Relaxed surfaces of KF (Fm-3m)

Miller indices refer to the conventional cell with roughly a = 5.3 Å. A slab's termination, or an adsorbate's site, needn't be the most stable one. Unless it was free, the lattice is the bulk crystal's, which may come from another functional.

A (100) slab (6 F and 6 K atoms), relaxed in r2SCAN:
12
Lattice="3.7604 0 0 0 3.7604 0 0 0 28.855" pbc="T T F"
F 0 0 7.828
K 1.88 1.88 7.799
F 1.88 1.88 10.434
K 0 0 10.45
F 0 0 13.105
K 1.88 1.88 13.098
F 1.88 1.88 15.75
K 0 0 15.757
F 0 0 18.421
K 1.88 1.88 18.405
F 1.88 1.88 21.027
K 0 0 21.056
